Relaxed point defects in AgAlZn6Te2S6 (Fmm2)

Each is one defect in a periodic cell, named by the atoms that it adds and removes. Nearby atoms may have rearranged, and its site needn't be the most stable one. Unless it was free, the lattice is the bulk crystal's, which may come from another functional.

Zn in place of one S atom (Ag3Al3S17Te6Zn19, charge -2), loosely relaxed in r2SCAN:
48
Lattice="0 7.9539 -5.5851 0 7.9539 5.5851 11.9898 0 -5.5851" pbc="T T T"
S 9.653 7.955 -9.615
Zn 9.802 5.907 -8.388
Zn 9.804 10.003 -8.39
S 11.967 2.103 -7.017
S 7.961 5.869 -7.007
S 7.964 10.038 -7.007
S 11.967 13.803 -7.022
Ag 8.021 7.952 -5.568
Zn 7.956 4.155 -5.457
Zn 7.958 11.752 -5.457
Al 11.986 7.956 -5.411
Al 3.746 7.956 -4.619
S 5.984 3.985 -4.159
S 9.979 3.983 -4.214
S 5.984 11.921 -4.161
S 9.981 11.929 -4.211
S 10.148 7.955 -4.106
S 5.979 7.953 -4.033
Zn 1.279 7.957 -3.934
Zn 2.616 5.956 -3.343
Zn 2.619 9.952 -3.336
Zn 10.203 5.909 -2.87
Zn 10.206 9.998 -2.87
Zn 6.086 2.034 -2.786
Zn 5.805 5.947 -2.812
Zn 5.805 9.958 -2.811
Zn 6.088 13.87 -2.792
Te 0.094 5.966 -1.5
Te 0.095 9.946 -1.5
S 4.002 5.848 -1.419
Te 8.013 5.948 -1.367
Te 8.014 9.961 -1.369
S 4.004 10.057 -1.414
Te 3.968 1.888 -1.255
Te 3.97 14.02 -1.266
Ag 11.592 7.949 -0.123
Ag 3.892 7.949 -0.029
Zn 0.019 3.868 0.073
Zn 3.995 4.116 0.058
Zn 3.999 11.795 0.054
Zn 0.019 12.042 0.075
Al 7.845 7.956 0.282
S 2 4.121 1.364
S 2.002 11.788 1.362
S 1.818 7.957 1.494
S 5.991 7.955 1.507
Zn 1.85 5.961 2.796
Zn 1.849 9.949 2.798

Zn in place of one S atom (Ag3Al3S17Te6Zn19, charge -4), relaxed in r2SCAN:
48
Lattice="0 7.9539 -5.5851 0 7.9539 5.5851 11.9898 0 -5.5851" pbc="T T T"
S 9.836 7.998 -9.689
Zn 9.884 5.93 -8.463
Zn 9.769 10.005 -8.424
S 8.038 5.876 -7.033
S 7.95 10.021 -7.026
S 11.923 13.96 -6.907
Ag 7.997 7.945 -5.579
Zn 7.904 4.146 -5.51
Zn 8.085 11.757 -5.51
Al 4.022 7.917 -5.417
Al 11.959 7.974 -5.418
Zn 11.966 3.641 -5.212
S 5.932 3.967 -4.245
S 9.801 3.973 -4.185
S 5.883 8.063 -4.152
S 6.18 11.924 -4.195
S 10.057 11.929 -4.246
S 2.2 7.774 -4.124
S 10.105 7.835 -4.145
Zn 2.407 9.955 -3.065
Zn 5.778 5.984 -2.999
Zn 10.215 9.91 -2.99
Zn 6.109 2.006 -2.869
Zn 2.236 5.84 -2.835
Zn 10.229 5.854 -2.836
Zn 5.762 10.045 -2.843
Zn 6.217 13.84 -2.841
S 4.089 5.848 -1.514
Te 0.034 9.955 -1.477
S 11.906 10.064 -1.511
Te 3.963 13.902 -1.494
Te 3.98 2.063 -1.39
Te 0.024 5.873 -1.395
Te 7.968 5.959 -1.441
Te 8.025 9.944 -1.438
S 4.082 9.897 -1.312
Zn 3.971 11.756 0.007
Zn 0.035 12.111 0.013
Ag 0.056 0.156 0.08
Ag 3.954 7.798 0.082
Al 7.994 7.951 0.23
Zn 4.023 4.309 0.35
S 2.003 11.922 1.329
Zn 2.009 3.963 1.401
S 1.799 8.132 1.448
S 6.156 7.9 1.485
Zn 1.582 5.942 2.475
Zn 1.765 10.052 2.748

Zn in place of one S atom (Ag3Al3S17Te6Zn19, charge +3, atomic moments summing to 0.6 μB), loosely relaxed in r2SCAN:
48
Lattice="0 7.9539 -5.5851 0 7.9539 5.5851 11.9898 0 -5.5851" pbc="T T T"
S 9.742 7.972 -9.599
Zn 9.816 5.915 -8.409
Zn 9.72 10 -8.43
S 11.953 2.094 -6.999
S 8.042 5.928 -6.984
Te 11.981 9.987 -7.036
S 7.983 10.065 -6.973
Zn 11.312 3.879 -5.778
Ag 8.074 7.991 -5.604
Zn 7.849 4.223 -5.477
Zn 8.142 11.779 -5.469
Al 4.254 7.953 -5.295
Al 11.972 8.009 -5.335
S 10.089 11.946 -4.168
S 9.803 4.003 -4.149
S 5.949 4.053 -4.13
S 6.06 8.026 -4.055
S 10.132 7.965 -4.102
S 6.19 12.001 -4.145
S 2.337 7.902 -4.026
Zn 10.115 5.962 -2.906
Zn 5.9 10.037 -2.881
Zn 10.102 9.959 -2.92
Zn 6.303 13.985 -2.852
Zn 6.223 2.1 -2.838
Zn 2.264 5.8 -2.811
Zn 5.866 6.023 -2.843
Zn 2.298 9.451 -2.352
S 11.986 5.729 -1.589
Te 0.077 5.982 -1.38
S 4.05 6.042 -1.421
Te 8.016 5.982 -1.352
Te 8.021 10.024 -1.358
S 4.144 10.152 -1.421
Te 4.112 13.927 -1.401
Te 3.968 2.104 -1.299
Zn 1.549 0.587 -0.518
Ag 11.089 7.674 -0.414
Zn 4.684 4.298 -0.195
Ag 4.04 8.103 0.03
Zn 4.034 11.821 0.142
Zn 0.025 12.105 0.099
Al 7.903 8.008 0.276
S 2.017 11.994 1.332
S 1.893 8.141 1.421
S 6.069 8.039 1.538
Zn 1.794 10.132 2.637
Zn 1.843 6.783 3.257

Zn in place of one S atom (Ag3Al3S17Te6Zn19, charge -1, atomic moments summing to 0.5 μB), loosely relaxed in r2SCAN:
48
Lattice="0 7.9539 -5.5851 0 7.9539 5.5851 11.9898 0 -5.5851" pbc="T T T"
S 9.687 7.992 -9.608
Zn 9.817 5.942 -8.361
Zn 9.77 10.056 -8.416
S 11.962 2.144 -7.013
S 7.98 5.888 -6.985
S 7.956 10.042 -7.001
Te 11.981 10.05 -6.993
Zn 7.954 4.151 -5.457
Ag 8.028 7.973 -5.546
Zn 7.965 11.755 -5.456
Zn 11.986 12.126 -5.441
Al 3.843 7.701 -4.873
S 5.964 3.924 -4.164
S 9.993 4.033 -4.226
S 5.983 11.908 -4.174
S 9.967 11.969 -4.174
S 10.164 7.965 -4.106
S 5.942 7.908 -4.043
Zn 1.501 7.988 -3.977
Zn 2.64 5.873 -3.317
Zn 2.209 10.088 -3.095
Zn 10.195 10.012 -2.871
Zn 6.074 1.989 -2.754
Zn 5.837 5.886 -2.813
Zn 10.23 5.939 -2.843
Zn 5.775 9.942 -2.843
Zn 6.162 13.858 -2.827
Te 0.164 6.059 -1.568
S 3.931 9.964 -1.505
S 4.019 5.805 -1.434
Te 8.031 5.951 -1.364
Te 7.986 9.97 -1.394
S 0.009 13.88 -1.382
Te 4.012 13.889 -1.347
Te 3.926 1.824 -1.19
Ag 11.611 8.029 -0.066
Zn 0.009 3.94 0.031
Ag 3.929 7.905 -0.023
Zn 4.001 11.669 0.021
Zn 3.984 4.09 0.083
Al 0.015 7.99 0.181
Al 7.875 7.975 0.273
S 1.964 4.162 1.347
S 2.028 11.758 1.347
S 6.016 7.941 1.504
S 1.843 7.966 1.489
Zn 1.829 5.99 2.788
Zn 1.837 9.936 2.806

Zn in place of one S atom (Ag3Al3S17Te6Zn19, charge -3, atomic moments summing to 0.5 μB), loosely relaxed in r2SCAN:
48
Lattice="0 7.9539 -5.5851 0 7.9539 5.5851 11.9898 0 -5.5851" pbc="T T T"
S 9.836 7.971 -9.682
Zn 9.885 5.913 -8.448
Zn 9.779 9.991 -8.405
S 8.04 5.882 -7.027
S 7.951 10.01 -7.023
Ag 7.995 7.944 -5.562
Zn 7.891 4.149 -5.509
Ag 0.038 8.057 -5.522
Zn 8.096 11.748 -5.514
Al 4.01 7.902 -5.433
Al 11.969 7.996 -5.431
Zn 11.918 3.655 -5.167
S 10.074 11.926 -4.254
S 5.91 3.98 -4.248
S 9.778 3.976 -4.164
S 5.864 7.994 -4.15
S 6.207 11.916 -4.171
S 2.188 7.733 -4.14
S 10.121 7.903 -4.143
Zn 2.389 9.902 -3.165
Zn 6.112 2.029 -2.86
Zn 10.221 5.894 -2.853
Zn 5.776 5.958 -2.929
Zn 10.217 9.944 -2.933
Zn 5.767 10.001 -2.862
Zn 2.233 5.821 -2.804
Zn 6.218 13.858 -2.829
S 4.074 5.84 -1.455
Te 0.057 9.955 -1.514
S 11.916 10.066 -1.458
Te 3.955 13.903 -1.524
Te 3.987 2.07 -1.38
Te 0.011 5.873 -1.365
Te 7.987 5.955 -1.426
S 11.956 5.987 -1.386
S 4.033 9.909 -1.392
Te 8.014 9.948 -1.428
Zn 3.958 11.751 -0.029
Zn 0.052 12.106 -0.012
Ag 3.967 7.846 0.064
Al 7.992 7.951 0.234
Zn 4.078 4.283 0.397
S 2.009 11.924 1.33
Zn 2.007 3.977 1.382
S 1.81 8.168 1.434
S 6.152 7.93 1.49
Zn 1.603 6.003 2.414
Zn 1.761 10.071 2.768

Zn in place of one Te atom (Ag3Al3S18Te5Zn19, charge +2), relaxed in r2SCAN:
48
Lattice="0 7.9539 -5.5851 0 7.9539 5.5851 11.9898 0 -5.5851" pbc="T T T"
S 9.902 7.931 -9.773
Zn 9.791 5.97 -8.414
S 7.997 5.925 -7.029
S 8.162 10.021 -6.983
Zn 10.496 9.975 -6.117
Zn 7.978 4.179 -5.542
Ag 8.081 7.933 -5.481
Al 4.027 7.946 -5.386
Zn 7.923 11.818 -5.44
Al 11.938 8.078 -5.339
S 10.029 3.99 -4.28
S 6.019 3.97 -4.223
S 5.969 11.9 -4.18
S 10.016 11.851 -4.218
S 5.878 7.944 -4.125
S 2.141 7.988 -4.144
S 10.145 7.887 -3.979
Zn 9.551 2.036 -3.238
Zn 2.507 10.046 -3.132
Zn 6.212 2.019 -2.912
Zn 5.78 5.917 -2.891
Zn 2.231 5.957 -2.861
Zn 6.205 13.862 -2.866
Zn 10.169 5.825 -2.808
Zn 5.767 9.938 -2.837
Zn 10.219 9.928 -2.751
S 0.014 13.661 -1.461
Te 4.074 2.026 -1.421
S 0.058 2.054 -1.403
S 4.012 5.925 -1.447
Te 7.975 5.915 -1.417
Te 0.013 6.075 -1.441
S 3.941 9.976 -1.414
Te 7.981 9.97 -1.418
Te 4.002 13.898 -1.443
Ag 0.06 15.795 -0.106
Zn 0.044 3.852 0.006
Zn 4.025 4.196 0.052
Ag 4.025 7.921 0.083
Zn 4.022 11.759 0.05
Al 7.991 7.937 0.188
Zn 0.077 12.191 0.246
S 1.999 4.024 1.334
S 1.838 8 1.446
S 2.04 11.916 1.392
S 6.174 7.949 1.488
Zn 1.81 5.96 2.693
Zn 1.844 9.977 2.742

Zn in place of one Te atom (Ag3Al3S18Te5Zn19, charge -2), relaxed in r2SCAN:
48
Lattice="0 7.9539 -5.5851 0 7.9539 5.5851 11.9898 0 -5.5851" pbc="T T T"
S 9.809 7.915 -9.8
Zn 9.843 5.96 -8.495
Zn 9.845 9.95 -8.288
Zn 11.987 9.823 -7.489
S 8.012 5.937 -7.058
Te 11.987 6.32 -6.977
S 7.889 10.014 -7.033
S 11.985 2.133 -6.937
S 11.987 13.445 -6.937
Zn 8.008 4.224 -5.519
Ag 8.126 7.984 -5.521
Zn 8.002 11.734 -5.507
Al 4.029 7.924 -5.389
Al 11.984 8.596 -5.268
S 9.963 4.026 -4.276
S 5.99 4.004 -4.244
S 2.178 7.912 -4.205
S 5.993 11.948 -4.239
S 9.96 11.903 -4.181
S 5.894 7.945 -4.142
S 10.178 7.966 -3.994
Zn 6.155 2.046 -2.912
Zn 5.78 5.924 -2.876
Zn 10.275 5.855 -2.854
Zn 2.143 5.951 -2.904
Zn 5.837 9.993 -2.908
Zn 6.208 13.873 -2.871
Zn 10.192 10.002 -2.793
Zn 2.14 9.952 -2.698
S 3.976 5.936 -1.475
Te 7.994 5.926 -1.456
Te 3.997 13.88 -1.464
Te 4.009 2.033 -1.397
S 4.098 10.01 -1.449
Te 7.989 9.984 -1.391
Ag 0.002 15.734 -0.108
Zn 0.003 4.002 0.062
Zn 3.98 4.227 0.068
Ag 3.866 7.98 0.062
Zn 0 11.336 0.126
Zn 3.987 11.733 0.072
Al 7.948 7.924 0.2
S 2.028 4.04 1.316
S 2.031 11.895 1.404
S 6.088 7.944 1.452
S 1.809 7.975 1.582
Zn 1.704 5.873 2.725
Zn 1.79 10.002 2.791

Zn in place of one Te atom (Ag3Al3S18Te5Zn19, charge -4), relaxed in r2SCAN:
48
Lattice="0 7.9539 -5.5851 0 7.9539 5.5851 11.9898 0 -5.5851" pbc="T T T"
Ag 11.981 7.99 -10.978
S 9.769 7.917 -9.652
Zn 9.786 5.87 -8.473
Zn 9.941 10.043 -8.153
Zn 11.944 9.846 -7.125
S 7.955 5.914 -7.025
Te 11.972 5.873 -6.978
S 7.861 10.03 -7.005
Zn 11.976 3.761 -5.471
Zn 8.03 4.194 -5.501
Ag 8.067 7.981 -5.54
Al 11.976 8.211 -5.534
Zn 7.953 11.736 -5.471
Al 3.956 7.922 -5.324
S 6.023 3.992 -4.198
S 9.945 4.018 -4.226
S 5.945 11.932 -4.205
S 9.892 11.927 -4.226
S 10.138 7.917 -4.096
S 5.86 7.963 -4.12
S 2.18 7.933 -4.041
Zn 10.244 9.984 -2.976
Zn 2.166 5.887 -2.87
Zn 5.787 5.938 -2.857
Zn 10.252 5.923 -2.895
Zn 6.169 13.876 -2.858
Zn 6.112 2.039 -2.838
Zn 5.847 9.99 -2.843
Zn 2.004 10.082 -2.472
Te 3.905 2.002 -1.392
S 4.002 5.913 -1.434
Te 7.985 5.937 -1.429
S 11.98 6.021 -1.416
S 4.112 10.036 -1.402
Te 8.059 9.951 -1.399
S 11.972 9.975 -1.448
Te 3.98 13.892 -1.423
Zn 0.076 11.801 -0.348
Ag 3.909 7.978 0.046
Zn 3.928 4.197 0.099
Zn 4.029 11.745 0.125
Al 7.983 7.92 0.248
S 2.007 4.028 1.37
S 2.088 11.929 1.38
S 1.83 7.925 1.477
S 6.097 7.958 1.475
Zn 1.715 9.975 2.617
Zn 1.711 5.941 2.683

Zn in place of one Te atom (Ag3Al3S18Te5Zn19, charge +1, atomic moments summing to 0.5 μB), relaxed in r2SCAN:
48
Lattice="0 7.9539 -5.5851 0 7.9539 5.5851 11.9898 0 -5.5851" pbc="T T T"
S 9.863 7.961 -9.735
Zn 9.791 10.054 -8.592
Zn 9.774 5.971 -8.426
S 11.975 2.066 -6.984
S 7.981 5.918 -7.017
Te 11.981 6.112 -6.983
Zn 11.717 9.928 -6.973
S 8.091 9.991 -7.031
S 11.971 13.658 -7.035
Zn 11.947 3.868 -5.562
Zn 7.932 4.17 -5.528
Ag 7.989 7.953 -5.508
Zn 7.975 11.723 -5.509
Al 3.988 7.94 -5.375
Zn 11.974 12.212 -5.289
S 9.962 4.038 -4.289
S 5.974 3.957 -4.199
S 5.984 11.91 -4.196
S 9.973 11.918 -4.176
S 2.088 7.954 -4.149
S 5.827 7.954 -4.099
S 10.127 7.955 -4.05
Zn 2.387 10.009 -3.105
Zn 6.261 2.015 -2.852
Zn 5.774 5.912 -2.873
Zn 10.148 5.902 -2.855
Zn 6.207 13.865 -2.869
Zn 2.187 5.946 -2.821
Zn 5.725 9.971 -2.839
Zn 10.168 9.973 -2.813
Te 4.037 2.019 -1.412
S 3.989 5.901 -1.43
Te 7.971 5.924 -1.406
S 3.878 9.975 -1.416
Te 7.943 9.967 -1.419
Te 4.005 13.858 -1.406
Ag 11.948 7.846 -0.095
Zn 4.021 4.165 0.075
Ag 3.992 7.918 0.09
Zn 3.985 11.732 0.099
Al 7.975 7.951 0.221
Al 0.035 8.083 0.354
S 1.957 3.996 1.335
S 1.985 11.914 1.41
S 6.135 7.949 1.49
S 1.89 7.941 1.575
Zn 1.814 5.887 2.756
Zn 1.8 9.981 2.788

Zn in place of one Te atom (Ag3Al3S18Te5Zn19, charge -1, atomic moments summing to 0.5 μB), loosely relaxed in r2SCAN:
48
Lattice="0 7.9539 -5.5851 0 7.9539 5.5851 11.9898 0 -5.5851" pbc="T T T"
S 9.835 7.933 -9.81
Zn 9.835 5.978 -8.46
Zn 9.916 9.997 -8.53
S 8.062 10.005 -7.081
S 8.004 5.942 -7.046
S 11.986 2.117 -6.943
S 11.984 13.42 -6.933
Zn 11.985 3.996 -5.568
Zn 7.975 4.215 -5.527
Ag 8.096 7.993 -5.52
Zn 8.023 11.712 -5.524
Al 4.039 7.927 -5.385
Zn 11.987 11.403 -5.349
Al 11.988 8.518 -5.176
S 9.971 4.038 -4.297
S 5.978 3.986 -4.24
S 2.149 7.934 -4.226
S 6.012 11.927 -4.235
S 9.963 11.909 -4.154
S 5.889 7.951 -4.123
S 10.15 7.97 -3.965
Zn 2.074 10.004 -2.956
Zn 6.249 2.04 -2.89
Zn 5.78 5.917 -2.877
Zn 2.153 5.977 -2.88
Zn 5.739 9.989 -2.877
Zn 6.206 13.866 -2.872
Zn 10.264 5.862 -2.824
Zn 10.153 10.007 -2.757
Zn 0.003 9.857 -1.786
S 3.981 5.937 -1.463
S 3.918 10.007 -1.493
Te 4.075 2.018 -1.399
Te 7.995 5.918 -1.446
Te 0.004 6.33 -1.381
Te 7.922 9.978 -1.395
Te 3.998 13.866 -1.438
Ag 11.987 7.755 -0.156
Zn 4.022 4.205 0.055
Ag 3.895 7.989 0.063
Zn 3.961 11.707 0.075
Al 7.945 7.929 0.2
S 2.017 4.049 1.278
S 2.018 11.898 1.439
S 6.098 7.947 1.464
S 1.837 7.962 1.618
Zn 1.72 5.857 2.766
Zn 1.831 9.995 2.829

Zn in place of one Te atom (Ag3Al3S18Te5Zn19, charge -3, atomic moments summing to 0.5 μB), loosely relaxed in r2SCAN:
48
Lattice="0 7.9539 -5.5851 0 7.9539 5.5851 11.9898 0 -5.5851" pbc="T T T"
S 9.806 7.922 -9.742
Zn 9.84 5.927 -8.477
Zn 9.88 9.987 -8.232
Zn 11.986 9.839 -7.39
S 7.991 5.942 -7.05
S 7.876 10.028 -7.025
S 11.983 13.603 -6.968
Zn 8.028 4.224 -5.518
Ag 8.116 7.993 -5.528
Zn 7.988 11.746 -5.501
Al 4.005 7.929 -5.369
Al 11.985 8.508 -5.413
S 9.955 4.028 -4.259
S 6.011 4.014 -4.231
S 2.179 7.926 -4.154
S 9.916 11.921 -4.187
S 5.981 11.956 -4.233
S 5.886 7.958 -4.139
S 10.176 7.972 -4.051
Zn 6.14 2.054 -2.892
Zn 2.15 5.927 -2.893
Zn 5.795 5.939 -2.865
Zn 10.293 5.904 -2.894
Zn 5.843 10.001 -2.895
Zn 10.215 9.999 -2.861
Zn 6.189 13.886 -2.865
Zn 2.104 9.99 -2.638
S 3.993 5.938 -1.462
Te 8.01 5.941 -1.455
Te 3.977 13.897 -1.457
S 0 2.046 -1.392
Te 3.976 2.021 -1.397
Te 0.005 6.057 -1.384
S 4.11 10.027 -1.436
Te 8.012 9.978 -1.399
Ag -0.001 15.749 -0.041
Zn 0 3.873 0.061
Zn 3.961 4.22 0.072
Ag 3.877 7.988 0.058
Zn 0.005 11.368 0.065
Zn 4.01 11.752 0.084
Al 7.975 7.93 0.216
S 2.03 4.035 1.327
S 2.082 11.917 1.4
S 1.81 7.969 1.526
S 6.102 7.959 1.454
Zn 1.681 5.908 2.687
Zn 1.77 9.994 2.716

Zn in place of one Ag atom (Ag2Al3S18Te6Zn19, charge +1), relaxed in r2SCAN:
48
Lattice="0 7.9539 -5.5851 0 7.9539 5.5851 11.9898 0 -5.5851" pbc="T T T"
S 9.981 7.958 -9.798
Zn 9.801 5.906 -8.467
Zn 9.8 10.002 -8.467
S 8.015 5.929 -7.044
Te 11.988 5.922 -7.004
S 8.013 9.98 -7.042
S 11.989 13.959 -6.915
Zn 11.98 3.802 -5.46
Zn 7.999 4.196 -5.518
Ag 7.945 7.952 -5.52
Zn 7.999 11.713 -5.517
Zn 11.98 12.109 -5.46
Al 3.95 7.955 -5.399
Al 11.982 7.954 -5.367
S 5.994 3.982 -4.235
S 9.994 4.008 -4.196
S 1.997 7.957 -4.21
S 5.993 11.927 -4.235
S 9.994 11.903 -4.194
S 5.781 7.955 -4.109
S 10.129 7.955 -4.108
Zn 6.222 2.047 -2.879
Zn 2.183 5.899 -2.876
Zn 5.766 5.911 -2.88
Zn 2.186 10.007 -2.875
Zn 5.767 9.997 -2.88
Zn 6.222 13.861 -2.879
Zn 10.19 5.954 -2.84
Zn 10.19 9.955 -2.839
S 3.972 5.926 -1.456
S 3.974 9.981 -1.454
Te 4.004 2.031 -1.429
Te 7.987 5.923 -1.431
Te 0.001 9.99 -1.417
Te 7.99 9.987 -1.43
Te 4.003 13.88 -1.429
S 0 1.952 -1.33
Zn 11.988 7.956 -0.043
Zn 3.985 4.194 0.075
Ag 4.044 7.951 0.066
Zn 3.989 11.715 0.073
Al 8.029 7.956 0.182
S 1.981 4.011 1.388
S 1.982 11.899 1.386
S 1.853 7.956 1.468
S 6.206 7.955 1.481
Zn 1.796 5.958 2.738
Zn 1.799 9.952 2.737

Zn in place of one Al atom (Ag3Al2S18Te6Zn19, charge -1), loosely relaxed in r2SCAN:
48
Lattice="0 7.9539 -5.5851 0 7.9539 5.5851 11.9898 0 -5.5851" pbc="T T T"
S 9.836 7.955 -9.695
Zn 9.81 10.012 -8.45
Zn 9.81 5.897 -8.45
S 7.995 5.899 -7.029
S 7.996 10.009 -7.028
Te 11.988 9.971 -7.029
Zn 11.988 3.817 -5.546
Zn 8.002 4.17 -5.502
Ag 0 7.952 -5.538
Ag 7.999 7.953 -5.527
Zn 8.002 11.739 -5.503
Zn 11.988 12.09 -5.545
Al 3.988 7.956 -5.362
S 5.993 3.981 -4.219
S 9.988 3.995 -4.225
S 5.994 11.929 -4.219
S 9.988 11.916 -4.226
S 2.146 7.957 -4.104
S 5.843 7.954 -4.11
S 10.079 7.955 -4.089
Zn 6.206 2.042 -2.862
Zn 2.177 5.896 -2.86
Zn 5.781 5.917 -2.869
Zn 10.205 5.966 -2.891
Zn 10.207 9.943 -2.891
Zn 2.175 10.016 -2.86
Zn 5.78 9.99 -2.87
Zn 6.205 13.866 -2.861
Te 4 2.022 -1.418
Te 0.002 5.937 -1.444
S 3.993 5.9 -1.445
Te 7.99 5.938 -1.418
S 11.988 5.907 -1.44
S 3.992 10.009 -1.445
Te 7.991 9.974 -1.421
Te 4 13.89 -1.416
Zn 3.988 4.173 0.084
Ag 3.986 7.953 0.055
Zn 3.987 11.736 0.083
Zn -0.001 7.953 0.225
Al 7.988 7.956 0.223
S 1.998 4.001 1.359
S 1.998 11.911 1.361
S 1.909 7.954 1.494
S 6.139 7.954 1.485
Zn 1.782 5.968 2.694
Zn 1.782 9.941 2.692
S -0.001 10.001 4.146

Al in place of one S atom (Ag3Al4S17Te6Zn18, charge +1), relaxed in r2SCAN:
48
Lattice="0 7.9539 -5.5851 0 7.9539 5.5851 11.9898 0 -5.5851" pbc="T T T"
S 9.823 7.939 -9.59
Zn 9.776 5.823 -8.446
Zn 9.685 9.983 -8.347
S 7.986 5.855 -7.038
S 7.839 10.01 -6.999
Ag 7.903 7.911 -5.606
Zn 7.924 11.785 -5.559
Zn 8.016 4.14 -5.497
Al 11.988 7.77 -5.51
Al 3.959 8.015 -5.356
Ag 0.006 7.932 -5.286
S 9.993 11.969 -4.376
S 10.122 7.885 -4.282
S 6.003 4.002 -4.223
S 5.984 11.95 -4.227
S 5.837 8.022 -4.125
S 9.914 4.02 -4.033
S 2.17 7.935 -3.993
Zn 10.54 9.967 -3.302
Zn 6.049 2.071 -2.862
Zn 2.217 5.811 -2.857
Zn 5.781 5.971 -2.912
Zn 5.949 10.032 -2.859
Zn 6.214 13.916 -2.905
Zn 10.146 6.024 -2.822
Zn 2.317 9.989 -2.764
Te 3.668 2.031 -1.49
S 4.01 5.856 -1.456
Te 8.336 9.988 -1.484
Te 0.003 5.605 -1.411
Te 7.957 6.011 -1.413
Te 0.009 9.916 -1.446
S 4.158 10.011 -1.413
Te 4.043 13.965 -1.414
Al 0.003 2.007 -1.198
Zn 0.003 12.199 -0.051
Ag 4.09 7.913 -0.021
Zn 4.069 11.787 0.025
Zn 3.976 4.136 0.079
Al 8.026 8.014 0.227
Zn -0.001 3.67 0.591
S 1.999 11.958 1.209
S 1.87 7.879 1.298
S 2.078 4.025 1.549
S 6.153 8.012 1.464
Zn 1.45 9.958 2.279
Zn 1.845 6.025 2.762
S -0.001 6.105 4.151

Al in place of one S atom (Ag3Al4S17Te6Zn18, charge +3), loosely relaxed in r2SCAN:
48
Lattice="0 7.9539 -5.5851 0 7.9539 5.5851 11.9898 0 -5.5851" pbc="T T T"
S 9.863 7.934 -9.699
Zn 9.783 5.914 -8.454
Zn 9.714 9.91 -8.436
S 8.017 5.9 -7.008
S 7.951 10.009 -6.986
Te 11.943 9.966 -7.011
Zn 11.423 3.865 -5.681
Ag 8.025 7.941 -5.576
Zn 7.884 4.178 -5.507
Ag 0.022 7.905 -5.504
Zn 8.123 11.745 -5.489
Al 11.964 7.971 -5.352
Al 4.106 7.854 -5.345
S 5.919 4.01 -4.203
S 10.065 11.915 -4.18
S 9.815 3.962 -4.135
S 2.188 7.837 -4.127
S 10.122 7.937 -4.113
S 5.928 7.957 -4.113
S 6.162 11.932 -4.15
Zn 6.305 2.082 -2.954
Zn 10.134 5.948 -2.873
Zn 5.832 5.968 -2.872
Zn 10.081 9.936 -2.935
Zn 5.831 9.953 -2.877
Zn 6.282 13.944 -2.882
Zn 2.228 5.757 -2.815
Zn 2.173 9.76 -2.69
S 4.023 10.031 -1.482
Te 4.036 13.878 -1.48
S 0.005 2.026 -1.423
Te 0.037 5.945 -1.395
Te 7.998 5.937 -1.392
S 11.913 5.876 -1.428
S 4.021 5.992 -1.437
Te 7.998 9.975 -1.397
Te 3.91 2.031 -1.323
Zn 4.692 4.262 -0.219
Ag 4.066 8.043 0.065
Zn 3.996 11.733 0.053
Zn 0.009 12.097 0.087
Al 7.999 7.955 0.218
Al 1.662 2.311 0.384
S 2.01 11.935 1.317
S 1.881 8.043 1.44
S 6.147 8 1.492
Zn 1.762 10.057 2.594
Zn 1.756 6.516 3.112

Al in place of one S atom (Ag3Al4S17Te6Zn18, charge +5), loosely relaxed in r2SCAN:
48
Lattice="0 7.9539 -5.5851 0 7.9539 5.5851 11.9898 0 -5.5851" pbc="T T T"
S 9.781 7.956 -9.639
Zn 9.751 5.909 -8.457
Zn 9.692 9.941 -8.402
S 8.024 5.933 -6.987
Te 11.947 9.98 -7.017
S 7.941 10.033 -6.946
Zn 11.243 3.931 -5.751
Ag 8.069 7.964 -5.575
Zn 7.862 4.243 -5.475
Zn 8.114 11.797 -5.495
Al 4.273 7.902 -5.282
Al 11.96 7.977 -5.349
S 5.935 4.046 -4.151
S 10.071 11.936 -4.189
S 9.783 3.973 -4.099
S 10.14 7.923 -4.097
S 2.24 7.977 -4.115
S 6.183 11.991 -4.131
S 6.046 8.018 -4.037
Zn 9.912 9.937 -3.066
Zn 6.416 2.101 -3.011
Zn 10.132 5.941 -2.87
Zn 5.885 6.002 -2.858
Zn 5.901 10.03 -2.862
Zn 6.302 13.997 -2.862
Zn 2.222 5.51 -2.62
Zn 2.253 9.495 -2.33
S 4.042 6.056 -1.452
S 0.014 2.09 -1.371
Te 0.014 5.969 -1.414
Te 8.021 5.978 -1.375
S 4.125 10.133 -1.434
Te 4.087 13.94 -1.417
Te 3.901 2.104 -1.263
Te 8.026 10.031 -1.342
Al 1.692 1.341 -0.194
Ag 11.442 7.757 -0.24
Zn 4.698 4.395 -0.145
Ag 4.055 8.109 0.027
Zn 4.041 11.81 0.11
Zn 0.004 12.101 0.096
Al 7.938 7.981 0.237
S 2.016 11.959 1.299
S 1.898 8.04 1.416
S 6.086 8.034 1.503
Zn 1.773 10.056 2.479
Zn 1.846 6.516 3.085
S 0.009 5.788 4.056

Al in place of one S atom (Ag3Al4S17Te6Zn18, charge -1), relaxed in r2SCAN:
48
Lattice="0 7.9539 -5.5851 0 7.9539 5.5851 11.9898 0 -5.5851" pbc="T T T"
S 9.815 7.941 -9.658
Zn 9.822 5.854 -8.469
Zn 9.764 9.969 -8.399
S 8.018 5.855 -7.044
S 7.988 9.996 -6.979
Ag 7.907 7.9 -5.577
Zn 7.925 11.807 -5.569
Zn 8.038 4.138 -5.497
Al 11.985 7.754 -5.433
Al 4.001 7.98 -5.378
S 9.921 12.009 -4.388
S 6.029 3.986 -4.219
S 10.095 7.853 -4.246
S 5.969 11.928 -4.228
S 9.943 4.003 -4.065
S 2.174 7.943 -4.071
S 5.834 7.958 -4.102
Zn 10.118 10.006 -3.043
Zn 2.176 5.851 -2.891
Zn 5.757 5.919 -2.885
Zn 5.743 9.991 -2.855
Zn 6.244 13.864 -2.893
Zn 6.236 2.041 -2.846
Zn 10.216 5.995 -2.812
Zn 2.233 9.973 -2.814
Te 4.05 2.017 -1.451
S 3.974 5.852 -1.459
Te 7.954 5.999 -1.458
Te 7.932 9.972 -1.452
Te 4.05 13.95 -1.462
Te 0.009 5.585 -1.407
Te 0.007 9.893 -1.401
S 4.001 9.997 -1.388
Ag 4.091 7.894 0.01
Zn 4.082 11.81 0.02
Zn 0.003 12.192 0.012
Zn 3.957 4.133 0.088
Ag 0.001 0.552 0.197
Al 7.986 7.983 0.207
Zn 0.007 3.25 0.559
S 2.078 12.005 1.189
S 1.895 7.852 1.326
S 2.052 4.016 1.527
S 6.16 7.959 1.49
Zn 1.869 10.007 2.523
Zn 1.776 6.01 2.774
Al 0.005 10.208 3.901
S -0.001 6.148 4.248
